Relaxed crystal structures

NaZnAlAs2 (P3m1), relaxed in r2SCAN:
{"group": "P3m1", "cell": {"a": 4.085, "c": 7.377}, "sites": [["Na", "1a", 0, 0, 0], ["As", "1b", "1/3", "2/3", 0.2792], ["As", "1c", "2/3", "1/3", 0.7384], ["Al", "1c", "2/3", "1/3", 0.4001], ["Zn", "1b", "1/3", "2/3", 0.6573]]}

NaZnAl3As4 (P-43m), relaxed in r2SCAN:
{"group": "P-43m", "cell": {"a": 5.838}, "sites": [["Zn", "1a", 0, 0, 0], ["Na", "1b", 0.5, 0.5, 0.5], ["Al", "3c", 0, 0.5, 0.5], ["As", "4e", 0.2428, 0.2428, 0.2428]]}

NaAlGe2As4 (I-4), relaxed in r2SCAN:
{"group": "I-4", "cell": {"a": 5.895, "c": 11.307}, "sites": [["Na", "2a", 0, 0, 0], ["Ge", "2b", 0, 0, 0.5], ["Al", "2c", 0, 0.5, 0.25], ["Ge", "2d", 0, 0.5, 0.75], ["As", "8g", 0.2689, 0.2635, 0.1292]]}
